Relaxed structures from a DFT study of the intrinsic stacking fault on (111) in a random zinc-blende GaAs0.5Sb0.5 alloy

They can include metastable forms and reference structures, such as a clean host or a free molecule. Learned potentials proposed many of the starting structures, and made any amorphous part.

The alloy (36 As, 72 Ga and 36 Sb atoms), relaxed in r2SCAN:
144
Lattice="12.5188 -7.2277 0 0 14.4555 0 0 -2.4092 20.4771" pbc="T T T"
Ga 10.514 1.244 0.347
Ga 10.452 -5.888 0.382
Ga 8.474 -2.475 0.39
Ga 4.048 -2.369 0.446
Ga 6.126 1.103 0.358
Ga 12.509 4.724 0.404
Ga 4.073 4.779 0.375
Ga 1.998 8.503 0.437
Ga 2.146 1.282 0.462
Ga 8.452 4.744 0.524
Ga 0.004 4.858 0.478
Ga 6.29 8.388 0.45
As 4.077 -2.399 2.919
As 2.055 8.482 2.932
As 0.031 12.033 2.883
Sb 10.467 -6.032 3.008
Sb 8.384 -2.445 3.014
As 2.055 1.226 2.955
Sb 6.181 1.192 2.978
Sb 10.505 1.21 2.961
As 0.032 4.849 3.005
Sb 4.135 4.824 3.008
As 8.379 4.801 2.997
Sb 6.265 8.417 3.053
Ga 2.039 -1.164 3.656
Ga 10.476 5.88 3.736
Ga 0.105 9.738 3.745
Ga 4.06 9.693 3.723
Ga 6.148 -1.305 3.78
Ga 0.087 2.486 3.841
Ga 8.361 2.463 3.782
Ga 2.009 6.143 3.838
Ga 10.531 -1.253 3.944
Ga 4.026 2.358 3.894
Ga 6.347 5.947 3.933
Ga 8.368 -4.845 4.049
As 12.509 -4.716 6.333
Sb 2.082 -1.116 6.289
As 4.101 2.479 6.348
As 2.079 6.002 6.329
As 10.482 -1.285 6.433
Sb 6.303 -1.246 6.412
Sb 8.331 2.401 6.407
As 6.239 6.008 6.419
Sb 10.391 6.045 6.374
Sb 0.002 9.595 6.361
Sb 4.216 9.599 6.362
As 8.388 -4.834 6.515
Ga 12.488 -7.041 7.142
Ga 2.043 3.649 7.098
Ga 4.211 0.16 7.171
Ga 6.139 3.648 7.16
Ga 0.024 7.081 7.179
Ga 4.147 7.106 7.213
Ga 2.106 10.873 7.204
Ga 10.45 -3.631 7.275
Ga 8.482 -0.07 7.318
Ga 8.233 7.265 7.3
Ga 6.369 -3.697 7.37
Ga 10.439 3.619 7.378
Sb 2.052 3.676 9.733
As 4.255 7.238 9.726
Sb 12.427 -7.203 9.766
As 6.356 -3.681 9.847
As 10.36 -3.618 9.792
Sb 4.253 -0.001 9.778
As 8.393 -0.039 9.831
Sb 12.484 -0.02 9.804
Sb 6.291 3.633 9.781
As 10.395 3.595 9.836
As 8.315 7.271 9.792
Sb 2.106 10.809 9.785
Ga 4.31 -2.497 10.568
Ga 2.089 1.208 10.612
Ga 12.422 4.742 10.63
Ga 8.441 4.92 10.572
Ga 4.185 4.952 10.626
Ga 2.219 8.326 10.589
Ga 10.282 -5.942 10.661
Ga 12.362 -2.482 10.696
Ga 8.365 -2.404 10.662
Ga 6.404 1.165 10.732
Ga 10.339 1.25 10.706
Ga 6.281 8.403 10.665
As 10.337 -5.944 13.169
Sb 4.246 -2.411 13.193
As 8.387 -2.39 13.176
As 12.397 -2.416 13.174
As 10.377 1.146 13.213
As 6.345 1.169 13.239
Sb 2.054 1.252 13.215
Sb 8.372 4.83 13.225
Sb 2.101 8.387 13.234
As 6.318 8.444 13.198
Sb 12.473 4.797 13.269
Sb 4.161 4.857 13.254
Ga 12.345 -7.134 14.019
Ga 6.405 -3.656 13.965
Ga 10.4 -3.602 13.973
Ga 12.394 -0.083 14.001
Ga 4.273 0.069 14.05
Ga 1.911 3.731 14.037
Ga 8.366 -0.032 14.071
Ga 6.267 3.499 14.088
Ga 8.358 7.338 14.106
Ga 10.414 3.436 14.16
Ga 4.318 7.317 14.183
Ga 2.124 10.843 14.199
Sb 6.244 -3.647 16.601
Sb 10.413 -3.612 16.628
As 8.368 0.074 16.585
As 10.405 3.547 16.638
As 6.325 3.629 16.569
As 8.344 7.189 16.616
Sb 12.451 -7.271 16.656
Sb 4.195 0.005 16.693
Sb 12.502 0.034 16.672
Sb 2.102 3.657 16.667
As 4.243 7.258 16.658
As 2.086 10.781 16.689
Ga 8.377 4.801 17.324
Ga 8.31 -2.254 17.415
Ga 6.379 1.294 17.41
Ga 12.497 4.651 17.411
Ga 4.32 4.885 17.379
Ga 6.314 8.317 17.442
Ga 2.197 8.446 17.543
Ga 10.302 -6.077 17.581
Ga 4.064 -2.483 17.572
Ga 2.051 1.209 17.631
Ga 10.336 1.257 17.559
Ga 12.517 -2.396 17.664
Sb 8.36 -2.404 20.017
Sb 6.279 1.187 20.028
Sb 4.132 4.841 20.009
Sb 8.402 4.785 19.973
Sb 0.03 12.035 20.039
As 10.498 -5.982 20.051
As 4.08 -2.435 20.063
As 2.029 1.215 20.11
As 10.453 1.185 20.06
As 0.009 4.823 20.12
As 2.059 8.434 20.053
Sb 6.245 8.438 20.057

The alloy (36 As, 72 Ga and 36 Sb atoms), relaxed in r2SCAN:
144
Lattice="12.5188 -7.2277 0 0 14.4555 0 2.0865 1.2046 20.4779" pbc="T T T"
Ga 10.521 1.245 0.32
Ga 10.458 -5.89 0.38
Ga 8.464 -2.487 0.389
Ga 6.125 1.115 0.355
Ga 12.513 4.724 0.393
Ga 4.073 4.78 0.389
Ga 1.994 8.505 0.434
Ga 12.52 -2.37 0.471
Ga 2.142 1.283 0.469
Ga 8.445 4.738 0.517
Ga 6.295 8.406 0.474
Ga 4.055 12.082 0.458
Sb 10.509 1.205 2.942
As 12.547 4.799 2.876
As 2.049 8.478 2.932
As 4.077 12.053 2.927
Sb 8.375 -2.454 3.013
As 12.547 -2.382 3
As 2.05 1.223 2.958
Sb 6.178 1.195 2.975
Sb 4.135 4.82 3.018
As 8.378 4.792 2.993
Sb 10.466 8.42 3.005
Sb 6.264 8.421 3.07
Ga 2.033 13.288 3.65
Ga 12.623 2.507 3.75
Ga 10.475 5.878 3.732
Ga 4.053 9.692 3.727
Ga 12.601 -4.742 3.838
Ga 6.147 -1.3 3.782
Ga 8.365 2.454 3.774
Ga 2.006 6.138 3.842
Ga 10.526 -1.256 3.932
Ga 4.022 2.355 3.899
Ga 6.352 5.946 3.934
Ga 8.371 9.608 4.058
As 12.506 -4.71 6.328
As 2.081 5.999 6.336
Sb 2.075 13.344 6.281
As 10.479 -1.285 6.426
Sb 6.303 -1.234 6.414
Sb 8.338 2.395 6.399
Sb 12.53 2.37 6.368
As 4.1 2.482 6.352
As 6.25 6.014 6.418
Sb 10.396 6.052 6.374
Sb 4.213 9.605 6.362
As 8.392 9.627 6.522
Ga 2.038 3.642 7.106
Ga 6.148 3.649 7.144
Ga 12.491 7.427 7.147
Ga 12.539 -0.151 7.174
Ga 4.198 0.16 7.165
Ga 4.155 7.11 7.204
Ga 2.113 10.885 7.217
Ga 10.452 -3.629 7.28
Ga 8.486 -0.074 7.331
Ga 8.242 7.272 7.314
Ga 10.44 3.621 7.366
Ga 6.367 10.767 7.359
Sb 2.035 3.649 9.745
As 4.264 7.243 9.709
As 10.363 -3.627 9.802
As 8.394 -0.052 9.847
Sb 4.23 -0.011 9.772
Sb 12.473 -0.034 9.797
Sb 6.295 3.628 9.759
As 10.391 3.598 9.82
As 8.328 7.279 9.812
Sb 12.435 7.269 9.775
Sb 2.115 10.823 9.799
As 6.357 10.779 9.835
Ga 2.212 8.322 10.541
Ga 12.411 4.76 10.601
Ga 4.174 4.943 10.567
Ga 8.439 4.92 10.564
Ga 4.333 11.963 10.599
Ga 12.353 -2.492 10.719
Ga 8.368 -2.432 10.675
Ga 2.095 1.191 10.685
Ga 6.38 1.152 10.694
Ga 10.341 1.261 10.705
Ga 6.29 8.421 10.662
Ga 10.301 8.518 10.708
As 8.388 -2.429 13.196
As 12.386 -2.426 13.202
As 6.314 1.15 13.188
As 10.377 1.164 13.208
Sb 4.16 4.842 13.18
Sb 8.357 4.825 13.213
Sb 12.464 4.815 13.23
Sb 2.105 8.378 13.171
As 6.33 8.475 13.195
As 10.372 8.513 13.235
Sb 4.276 12.051 13.234
Sb 2.071 1.241 13.309
Ga 12.404 -0.076 13.965
Ga 8.337 -0.045 13.957
Ga 6.241 3.471 14.017
Ga 1.932 3.76 14.042
Ga 10.403 -3.599 14.086
Ga 4.33 7.297 14.066
Ga 8.353 7.338 14.078
Ga 12.368 7.287 14.138
Ga 2.11 10.842 14.084
Ga 6.409 10.802 14.095
Ga 4.304 0.055 14.172
Ga 10.418 3.474 14.156
As 10.422 -3.665 16.603
Sb 8.291 -0.031 16.599
Sb 12.481 -0.002 16.623
As 10.437 3.671 16.636
As 12.464 7.214 16.626
As 8.408 7.287 16.565
As 6.327 10.838 16.601
As 4.189 -0.047 16.672
Sb 2.028 3.593 16.67
Sb 6.262 3.579 16.668
Sb 4.254 7.262 16.691
Sb 2.092 10.895 16.725
Ga 8.382 -2.537 17.402
Ga 2.068 1.05 17.392
Ga 10.375 1.338 17.434
Ga 8.434 4.92 17.368
Ga 10.448 8.435 17.366
Ga 6.429 8.516 17.434
Ga 12.414 4.899 17.537
Ga 4.314 12.068 17.537
Ga 12.378 -2.464 17.576
Ga 6.14 1.127 17.617
Ga 4.156 4.816 17.644
Ga 2.101 8.43 17.625
Sb 8.325 -2.404 20.03
As 12.579 -2.37 20.048
Sb 2.121 1.192 20.027
Sb 10.441 1.201 20.03
Sb 8.351 4.811 20
As 12.538 4.81 20.043
Sb 10.482 8.404 20.001
Sb 6.23 8.465 20.049
As 6.166 1.178 20.092
As 4.12 4.83 20.12
As 2.102 8.43 20.092
As 4.161 12.053 20.051

The alloy (36 As, 72 Ga and 36 Sb atoms), relaxed in r2SCAN:
144
Lattice="12.5188 -7.2277 0 0 14.4555 0 -2.0865 1.2046 20.4768" pbc="T T T"
Ga 6.122 1.105 0.342
Ga 10.526 1.253 0.332
Ga 10.458 -5.879 0.407
Ga 8.474 -2.488 0.374
Ga 4.075 4.776 0.385
Ga 6.281 8.393 0.437
Ga 1.998 8.504 0.437
Ga -0.011 11.955 0.407
Ga 4.055 12.086 0.436
Ga 2.144 1.281 0.477
Ga 8.451 4.733 0.521
Ga 0 4.857 0.499
As 2.055 8.479 2.932
As 0.032 12.029 2.886
As 4.083 12.051 2.912
Sb 10.472 -6.032 3.024
Sb 8.383 -2.454 3.004
As 2.056 1.222 2.965
Sb 6.182 1.189 2.964
Sb 10.513 1.209 2.952
As 0.033 4.846 3.019
Sb 4.14 4.817 3.015
As 8.379 4.791 2.994
Sb 6.263 8.417 3.043
Ga 2.043 -1.17 3.654
Ga 10.473 5.877 3.734
Ga 4.059 9.69 3.722
Ga 6.149 -1.305 3.773
Ga 8.363 2.454 3.776
Ga 2.014 6.141 3.841
Ga 0.109 9.736 3.751
Ga 10.527 -1.255 3.94
Ga 4.029 2.35 3.898
Ga 0.09 2.487 3.853
Ga 6.35 5.949 3.93
Ga 8.365 9.608 4.048
Sb 2.079 -1.115 6.289
As -0.01 2.519 6.339
As 2.082 6.003 6.333
As 10.476 -1.284 6.432
Sb 6.295 -1.24 6.407
Sb 8.329 2.4 6.402
As 4.099 2.476 6.351
As 6.241 6.018 6.418
Sb 10.384 6.051 6.37
Sb 0.004 9.599 6.366
Sb 4.207 9.6 6.36
As 8.383 -4.828 6.513
Ga -0.035 0.192 7.131
Ga 2.046 3.649 7.104
Ga 6.136 3.653 7.144
Ga 4.204 0.158 7.186
Ga 0.024 7.079 7.171
Ga 4.149 7.109 7.222
Ga 2.107 10.879 7.218
Ga 10.446 -3.633 7.28
Ga 8.476 -0.073 7.316
Ga 8.233 7.275 7.31
Ga 10.437 3.624 7.369
Ga 6.36 10.762 7.356
Sb 2.053 3.668 9.739
As 4.259 7.24 9.739
As 10.359 -3.634 9.8
Sb 4.243 -0.008 9.8
As 8.386 -0.049 9.825
Sb 6.285 3.637 9.76
As 10.397 3.601 9.824
Sb -0.028 7.2 9.791
As 8.32 7.28 9.807
Sb 2.115 10.816 9.8
As 6.351 10.769 9.83
Sb -0.093 14.486 9.753
Ga 8.432 4.92 10.548
Ga 8.354 -2.427 10.646
Ga 2.073 1.203 10.635
Ga 4.184 4.948 10.629
Ga 2.217 8.328 10.59
Ga 4.329 11.949 10.603
Ga -0.096 11.988 10.614
Ga 6.4 1.176 10.714
Ga 10.341 1.248 10.665
Ga -0.16 4.738 10.69
Ga 6.287 8.416 10.681
Ga 10.297 8.5 10.703
As 10.368 -5.962 13.231
Sb 4.275 -2.421 13.236
As 8.37 -2.423 13.155
As 10.376 1.139 13.156
As 6.352 1.188 13.215
Sb 2.031 1.252 13.244
As -0.127 4.803 13.164
Sb 8.363 4.828 13.192
Sb 2.1 8.391 13.232
As 6.332 8.464 13.222
Sb -0.056 12.042 13.249
Sb 4.159 4.843 13.259
Ga 10.388 -3.594 13.975
Ga 8.367 -0.063 13.969
Ga 4.28 0.092 14.009
Ga -0.14 7.139 13.961
Ga 6.426 -3.658 14.101
Ga 10.404 3.431 14.081
Ga 6.28 3.512 14.111
Ga 1.9 3.739 14.058
Ga 8.358 7.314 14.104
Ga 4.331 7.312 14.152
Ga 2.101 10.866 14.17
Ga -0.149 14.514 14.165
Sb 10.402 -3.661 16.628
Sb 4.139 0.001 16.632
Sb 8.332 -0.011 16.626
As 6.28 3.684 16.607
Sb 0.022 7.233 16.618
As 8.328 7.217 16.604
As 4.273 7.296 16.615
As 6.297 10.777 16.613
As 2.125 10.863 16.647
Sb 2.063 3.641 16.694
Sb 10.426 3.619 16.721
As -0.046 14.406 16.67
Ga 6.234 1.357 17.435
Ga 4.279 4.923 17.378
Ga 10.403 8.286 17.438
Ga 6.323 8.431 17.388
Ga 2.218 8.497 17.375
Ga 4.23 11.924 17.378
Ga 8.255 4.9 17.519
Ga 0.101 12.071 17.549
Ga 8.245 -2.477 17.567
Ga 1.937 1.146 17.565
Ga 10.447 1.18 17.664
Ga -0.046 4.83 17.677
As 8.423 -2.372 20.044
Sb 6.281 1.207 20.03
Sb 4.185 4.804 20.005
As 8.369 4.813 20.035
Sb 2.036 8.449 20.005
Sb 6.326 8.401 20.016
Sb 4.16 12.049 20.011
Sb 10.458 -6.028 20.059
As 1.982 1.182 20.058
As 10.449 1.197 20.12
As -0.066 4.833 20.143
As -0.026 12.055 20.057

The alloy (36 As, 72 Ga and 36 Sb atoms), relaxed in r2SCAN:
144
Lattice="12.5188 -7.2277 0 0 14.4555 0 2.0865 1.2046 20.4767" pbc="T T T"
Ga 10.528 1.243 0.289
Ga 10.457 -5.889 0.393
Ga 8.475 -2.494 0.404
Ga 6.153 1.109 0.416
Ga 12.501 4.739 0.433
Ga 4.089 4.779 0.403
Ga 4.05 12.082 0.417
Ga 12.564 -2.349 0.459
Ga 2.177 1.305 0.453
Ga 8.434 4.726 0.501
Ga 6.265 8.388 0.482
Ga 1.987 8.508 0.47
As 2.068 1.234 2.949
Sb 10.513 1.205 2.92
As 12.545 4.812 2.905
As 4.071 12.057 2.901
Sb 8.38 -2.456 3.024
As 12.57 -2.371 2.989
Sb 6.197 1.196 3.02
Sb 4.142 4.819 3.03
As 8.376 4.787 2.984
Sb 10.465 8.423 3.018
As 2.048 8.481 2.958
Sb 6.249 8.418 3.077
Ga 10.462 5.88 3.742
Ga 4.048 9.704 3.734
Ga 2.042 13.298 3.653
Ga 12.612 -4.734 3.826
Ga 6.141 -1.312 3.782
Ga 8.385 2.458 3.788
Ga 12.613 2.511 3.755
Ga 10.54 -1.254 3.92
Ga 4.029 2.355 3.914
Ga 6.354 5.942 3.938
Ga 2.015 6.14 3.857
Ga 8.362 9.603 4.062
As 12.508 -4.706 6.318
As 2.078 5.996 6.348
Sb 2.08 13.344 6.288
As 10.485 -1.288 6.414
Sb 6.297 -1.249 6.415
Sb 8.343 2.4 6.411
Sb 12.51 2.373 6.373
As 4.102 2.473 6.365
As 6.244 6.011 6.422
Sb 10.38 6.051 6.384
Sb 4.202 9.606 6.368
As 8.38 9.623 6.527
Ga 2.044 3.638 7.114
Ga 12.486 7.429 7.126
Ga 12.538 -0.145 7.18
Ga 4.207 0.153 7.188
Ga 6.147 3.648 7.151
Ga 4.149 7.109 7.206
Ga 2.098 10.882 7.218
Ga 10.448 -3.631 7.271
Ga 8.489 -0.078 7.304
Ga 8.227 7.271 7.324
Ga 10.435 3.629 7.399
Ga 6.356 10.758 7.375
As 4.254 7.24 9.714
As 10.364 -3.623 9.792
As 8.41 -0.054 9.814
Sb 4.261 -0.016 9.799
Sb 12.476 -0.023 9.803
Sb 2.058 3.643 9.751
Sb 6.302 3.632 9.768
As 8.304 7.286 9.821
Sb 12.432 7.284 9.751
Sb 2.1 10.818 9.801
As 10.392 3.614 9.857
As 6.344 10.77 9.852
Ga 8.358 -2.424 10.645
Ga 12.42 4.791 10.604
Ga 4.189 4.948 10.589
Ga 8.429 4.936 10.589
Ga 2.211 8.319 10.566
Ga 4.309 11.948 10.608
Ga 12.372 -2.49 10.681
Ga 2.103 1.174 10.664
Ga 6.431 1.159 10.688
Ga 10.335 1.259 10.701
Ga 6.257 8.413 10.688
Ga 10.285 8.515 10.68
As 8.374 -2.428 13.138
As 12.413 -2.432 13.14
As 6.385 1.16 13.167
As 10.364 1.153 13.187
Sb 4.17 4.841 13.195
Sb 8.338 4.847 13.231
Sb 12.466 4.847 13.22
Sb 2.095 8.376 13.189
As 6.273 8.457 13.219
As 10.348 8.507 13.18
Sb 4.251 12.025 13.233
Sb 2.075 1.22 13.268
Ga 10.406 -1.237 13.906
Ga 12.368 -4.735 13.978
Ga 6.413 -1.166 13.986
Ga 4.361 2.342 13.985
Ga 12.392 2.339 13.991
Ga 1.923 5.898 14.026
Ga 8.314 9.668 14.006
Ga 8.358 2.32 14.097
Ga 6.237 6.157 14.146
Ga 10.408 6.193 14.123
Ga 4.256 9.571 14.172
Ga 2.103 13.21 14.205
As 8.285 9.565 16.514
Sb 12.46 -4.849 16.615
Sb 6.258 -1.219 16.635
Sb 10.412 -1.235 16.559
Sb 4.272 2.407 16.629
As 8.324 2.456 16.596
Sb 12.516 2.466 16.636
As 6.296 6.076 16.634
As 10.407 6.055 16.603
Sb 2.122 6.033 16.665
As 4.201 9.64 16.667
As 2.068 13.192 16.694
Ga 8.362 4.85 17.331
Ga 8.335 -2.601 17.411
Ga 2.119 1.093 17.424
Ga 10.314 1.259 17.411
Ga 6.257 8.446 17.389
Ga 10.269 8.37 17.389
Ga 12.468 4.961 17.523
Ga 4.086 11.986 17.545
Ga 12.536 -2.405 17.628
Ga 6.396 1.237 17.601
Ga 4.308 4.881 17.563
Ga 2.188 8.503 17.559
Sb 8.334 -2.423 20.041
Sb 10.436 1.183 20.025
Sb 8.341 4.778 19.987
As 12.55 4.823 20.042
Sb 10.459 8.4 20.022
Sb 6.195 8.455 20.032
As 12.618 -2.357 20.096
Sb 2.138 1.212 20.061
As 6.217 1.2 20.087
As 4.158 4.847 20.072
As 2.128 8.454 20.057
As 4.11 12.041 20.068

The alloy (36 As, 72 Ga and 36 Sb atoms), relaxed in r2SCAN:
144
Lattice="12.5188 -7.2277 0 0 14.4555 0 -2.0865 1.2046 20.4749" pbc="T T T"
Ga 10.448 -5.882 0.447
Ga 8.488 -2.513 0.369
Ga 6.146 1.088 0.357
Ga 10.532 1.245 0.353
Ga 4.081 4.781 0.402
Ga 6.277 8.4 0.447
Ga 1.972 8.517 0.433
Ga -0.03 11.968 0.428
Ga 4.038 12.092 0.442
Ga 2.148 1.279 0.463
Ga 8.462 4.725 0.499
Ga 0.005 4.861 0.479
As 2.041 8.485 2.934
As 0.022 12.04 2.904
As 4.069 12.055 2.916
Sb 8.384 -2.467 3
As 2.06 1.221 2.957
Sb 6.191 1.183 2.977
Sb 10.513 1.211 2.966
Sb 4.137 4.819 3.028
As 8.384 4.791 2.981
As 0.035 4.854 3.003
Sb 10.461 -6.031 3.056
Sb 6.257 8.423 3.052
Ga 2.038 -1.164 3.667
Ga 4.049 9.694 3.722
Ga 6.15 -1.315 3.77
Ga 0.095 2.492 3.84
Ga 8.367 2.459 3.781
Ga 10.465 5.875 3.754
Ga 2.009 6.145 3.846
Ga 0.103 9.744 3.765
Ga 10.527 -1.26 3.932
Ga 4.033 2.347 3.9
Ga 6.356 5.948 3.925
Ga 8.354 9.609 4.073
Sb 2.083 -1.111 6.3
As -0.003 2.522 6.328
As 2.08 6 6.34
As 10.483 -1.292 6.422
Sb 6.304 -1.25 6.405
Sb 8.339 2.4 6.406
As 4.108 2.474 6.356
As 6.248 6.014 6.414
Sb 10.385 6.047 6.389
Sb 0.004 9.6 6.38
Sb 4.206 9.604 6.361
As 8.379 -4.831 6.534
Ga -0.034 0.2 7.13
Ga 2.05 3.643 7.114
Ga 6.148 3.652 7.149
Ga 4.217 0.156 7.186
Ga 0.019 7.078 7.178
Ga 4.151 7.11 7.206
Ga 2.106 10.882 7.226
Ga 10.451 -3.636 7.273
Ga 8.486 -0.077 7.305
Ga 8.231 7.271 7.322
Ga 10.437 3.622 7.393
Ga 6.354 10.762 7.377
As 4.251 7.244 9.717
As 10.361 -3.634 9.791
As 8.401 -0.055 9.813
Sb 4.265 -0.006 9.799
Sb 6.297 3.635 9.768
Sb 2.053 3.654 9.753
Sb -0.049 7.199 9.801
As 8.306 7.284 9.82
Sb 2.095 10.821 9.808
Sb -0.1 14.509 9.751
As 10.39 3.606 9.851
As 6.337 10.777 9.855
Ga 8.365 -2.427 10.635
Ga 2.093 1.177 10.636
Ga 8.432 4.932 10.578
Ga 4.19 4.952 10.599
Ga 2.203 8.32 10.565
Ga -0.108 12.02 10.609
Ga 4.302 11.959 10.61
Ga 6.435 1.168 10.709
Ga 10.328 1.252 10.694
Ga -0.161 4.734 10.687
Ga 6.265 8.416 10.68
Ga 10.281 8.51 10.7
As 8.399 -2.433 13.125
As -0.126 4.79 13.149
As 10.349 -5.954 13.213
Sb 4.247 -2.417 13.232
As 10.361 1.149 13.181
Sb 2.061 1.224 13.233
As 6.404 1.167 13.193
Sb 4.177 4.841 13.205
Sb 8.357 4.841 13.22
Sb 2.084 8.374 13.185
As 6.301 8.459 13.206
Sb -0.064 12.082 13.231
Ga 10.4 -1.223 13.943
Ga 8.327 -4.769 14.037
Ga 6.444 -1.185 13.955
Ga 4.339 2.322 13.965
Ga -0.145 2.488 13.998
Ga 1.905 5.887 14.003
Ga -0.149 9.569 13.983
Ga 8.393 2.338 14.127
Ga 6.27 6.154 14.123
Ga 4.274 9.56 14.117
Ga 10.397 6.188 14.171
Ga 2.087 13.234 14.199
Sb 6.301 -1.25 16.585
Sb 10.407 -1.207 16.622
Sb -0.052 2.379 16.643
Sb 4.239 2.381 16.598
As 8.401 2.475 16.642
Sb 2.089 6.015 16.627
As 6.346 6.077 16.605
As 4.227 9.622 16.591
As 8.3 9.604 16.561
Sb -0.037 9.704 16.623
As 10.391 6.061 16.666
As 2.042 13.221 16.69
Ga 6.426 1.235 17.429
Ga 4.332 4.889 17.391
Ga 6.275 8.437 17.372
Ga 10.275 8.391 17.429
Ga 2.179 8.517 17.401
Ga 4.085 11.983 17.377
Ga 8.359 -2.572 17.544
Ga 2.094 1.096 17.549
Ga 8.363 4.853 17.476
Ga -0.058 12.183 17.54
Ga 10.355 1.258 17.589
Ga -0.008 4.815 17.668
As 8.447 -2.399 20.038
Sb 6.308 1.179 20.037
Sb 4.186 4.789 20.022
As 8.39 4.791 20.018
Sb 6.321 8.405 20.013
Sb 2.024 8.461 20.034
Sb 4.139 12.059 20.02
Sb 10.435 -6.012 20.065
As 2.008 1.182 20.055
As 10.434 1.208 20.077
As -0.051 4.833 20.143
As -0.065 12.078 20.062

The alloy (36 As, 72 Ga and 36 Sb atoms), relaxed in r2SCAN:
144
Lattice="12.5188 -7.2277 0 0 14.4555 0 0 -2.4092 20.4751" pbc="T T T"
Ga 10.507 1.219 0.336
Ga 10.44 -5.876 0.399
Ga 8.477 -2.513 0.433
Ga 4.049 -2.358 0.45
Ga 6.138 1.067 0.352
Ga 4.071 4.768 0.384
Ga 12.501 4.754 0.408
Ga 6.286 8.399 0.432
Ga 2.153 1.291 0.474
Ga 8.449 4.737 0.541
Ga 0.007 4.843 0.455
Ga 1.993 8.508 0.46
As 4.076 -2.396 2.923
As 2.048 8.481 2.949
As 0.026 12.049 2.89
Sb 10.459 -6.027 3.021
Sb 8.381 -2.467 3.045
As 2.062 1.226 2.962
Sb 6.188 1.176 2.975
Sb 10.501 1.199 2.953
As 0.038 4.841 2.988
Sb 4.131 4.815 3.016
As 8.379 4.799 3.009
Sb 6.261 8.425 3.041
Ga 2.04 -1.16 3.663
Ga 10.47 5.888 3.749
Ga 0.094 9.744 3.743
Ga 4.056 9.697 3.725
Ga 6.147 -1.311 3.793
Ga 0.089 2.488 3.837
Ga 8.362 2.457 3.783
Ga 2.006 6.136 3.844
Ga 10.538 -1.262 3.936
Ga 4.035 2.349 3.902
Ga 6.344 5.953 3.926
Ga 8.359 -4.859 4.076
As 12.51 -4.707 6.327
Sb 2.082 -1.107 6.295
As 2.078 6 6.337
As 10.487 -1.287 6.425
Sb 6.3 -1.243 6.422
Sb 8.336 2.403 6.409
Sb 12.515 2.375 6.363
As 4.106 2.477 6.357
As 6.241 6.019 6.414
Sb 10.383 6.057 6.387
Sb 4.209 9.608 6.363
As 8.38 -4.832 6.537
Ga 12.486 -7.028 7.134
Ga 2.046 3.643 7.108
Ga 4.21 0.158 7.193
Ga 6.144 3.656 7.151
Ga 0.023 7.083 7.178
Ga 4.148 7.112 7.206
Ga 2.099 10.882 7.212
Ga 10.451 -3.631 7.276
Ga 8.489 -0.076 7.31
Ga 8.226 7.272 7.326
Ga 6.358 -3.693 7.379
Ga 10.438 3.629 7.387
Sb 2.053 3.648 9.748
As 4.253 7.238 9.717
Sb 12.425 -7.184 9.755
As 10.363 -3.628 9.793
As 8.406 -0.058 9.818
Sb 4.26 -0.015 9.805
Sb 12.48 -0.033 9.802
Sb 6.297 3.633 9.768
As 10.394 3.607 9.847
As 8.302 7.282 9.824
Sb 2.093 10.816 9.795
As 6.344 -3.683 9.855
Ga 4.302 -2.512 10.601
Ga 2.093 1.177 10.642
Ga 12.416 4.783 10.626
Ga 4.185 4.946 10.599
Ga 8.433 4.93 10.579
Ga 2.212 8.321 10.562
Ga 10.285 -5.942 10.678
Ga 12.365 -2.497 10.694
Ga 8.365 -2.428 10.655
Ga 6.432 1.162 10.698
Ga 10.337 1.252 10.683
Ga 6.257 8.418 10.687
As 10.354 -5.94 13.18
Sb 4.247 -2.434 13.223
As 8.39 -2.432 13.151
As 12.399 -2.436 13.159
As 10.373 1.148 13.164
Sb 2.063 1.231 13.238
As 6.394 1.165 13.177
Sb 4.165 4.844 13.206
Sb 8.354 4.847 13.218
Sb 2.094 8.384 13.183
As 6.278 8.472 13.217
Sb 12.464 4.849 13.253
Ga 10.407 -1.217 13.942
Ga 8.329 -4.794 14.026
Ga 12.371 -4.743 14.007
Ga 6.415 -1.179 13.96
Ga 4.342 2.329 13.97
Ga 12.382 2.323 13.998
Ga 1.905 5.91 14.015
Ga 8.394 2.321 14.084
Ga 6.255 6.165 14.108
Ga 10.401 6.218 14.136
Ga 2.117 -1.217 14.193
Ga 4.253 9.57 14.181
As 8.313 -4.904 16.542
Sb 6.26 -1.237 16.593
Sb 10.419 -1.201 16.614
Sb 4.249 2.385 16.607
As 8.402 2.459 16.582
Sb 12.501 2.452 16.642
Sb 2.097 6.046 16.644
As 6.328 6.089 16.583
As 10.395 6.101 16.619
Sb 12.475 -4.857 16.659
As 2.082 -1.224 16.68
As 4.196 9.632 16.681
Ga 8.369 4.843 17.321
Ga 8.337 -2.604 17.391
Ga 6.443 1.25 17.444
Ga 4.324 4.893 17.395
Ga 12.475 4.974 17.398
Ga 6.266 8.443 17.388
Ga 10.301 -6.058 17.52
Ga 4.075 -2.466 17.524
Ga 2.111 1.098 17.563
Ga 10.339 1.274 17.591
Ga 2.167 8.506 17.582
Ga 0.018 4.811 17.652
As 10.491 -5.985 20.023
Sb 8.367 -2.478 20.01
Sb 0.025 -2.371 20.041
As 4.075 -2.43 20.042
Sb 4.121 4.84 20.028
Sb 8.402 4.777 19.979
Sb 6.241 8.458 20.03
As 2.042 1.201 20.073
Sb 6.28 1.164 20.059
As 10.454 1.18 20.089
As 0.017 4.818 20.12
As 2.048 8.449 20.089
